Relaxed point defects in NdTh2Pd2Si4 (C2/m)

Each is one defect in a periodic cell, named by the atoms that it adds and removes. Nearby atoms may have rearranged, and its site needn't be the most stable one. Unless it was free, the lattice is the bulk crystal's, which may come from another functional.

One Th vacancy (Nd6Pd12Si24Th11), relaxed in r2SCAN:
53
Lattice="3.9428 -6.3307 8.1524 -3.9428 -6.3307 -8.1524 3.1385 0 -16.323" pbc="T T T"
Si -0.881 -6.331 -21.353
Th -0.029 -8.416 -19.052
Th -0.029 -4.245 -19.052
Si 0.789 -6.331 -16.768
Si -0.045 -8.443 -15.876
Si -0.045 -4.218 -15.876
Pd 3.948 -10.55 -14.003
Pd 3.948 -6.331 -14.027
Pd 3.948 -2.111 -14.003
Th 0.802 -10.553 -13.613
Th 0.809 -6.331 -13.617
Th 0.802 -2.108 -13.613
Si 3.149 -8.439 -13.131
Si -2.376 -6.331 -13.13
Si 3.149 -4.223 -13.131
Si 1.584 -8.448 -11.328
Si 1.584 -4.214 -11.328
Th 3.897 -6.331 -10.872
Pd 0.751 -10.551 -10.466
Pd 0.756 -6.331 -10.487
Pd 0.751 -2.11 -10.466
Si -0.785 -6.331 -8.652
Si 4.734 -8.443 -8.633
Si 4.734 -4.219 -8.633
Nd 1.56 -8.42 -8.133
Nd -3.919 -6.331 -8.127
Nd 1.56 -4.241 -8.133
Si -1.587 -8.421 -7.678
Si 3.899 -6.331 -7.745
Si -1.587 -4.241 -7.678
Pd 2.381 -10.551 -5.857
Pd 2.399 -6.331 -5.871
Pd 2.381 -2.11 -5.857
Th -0.751 -10.535 -5.457
Th -0.751 -2.126 -5.457
Si 1.611 -8.434 -4.935
Si 1.611 -4.227 -4.935
Si 5.522 -6.331 -3.179
Si 0.045 -8.432 -3.138
Si 0.045 -4.23 -3.138
Th 2.321 -10.556 -2.695
Th 2.279 -6.331 -2.743
Th 2.321 -2.106 -2.695
Pd -0.822 -10.549 -2.313
Pd -0.858 -6.331 -2.313
Pd -0.822 -2.113 -2.313
Si 3.164 -8.462 -0.457
Si 3.164 -4.199 -0.457
Nd 0.002 -8.446 -0.001
Nd 5.496 -6.331 -0.017
Nd 0.002 -4.215 -0.001
Si 2.347 -6.331 0.451
Si 3.925 -6.331 4.958
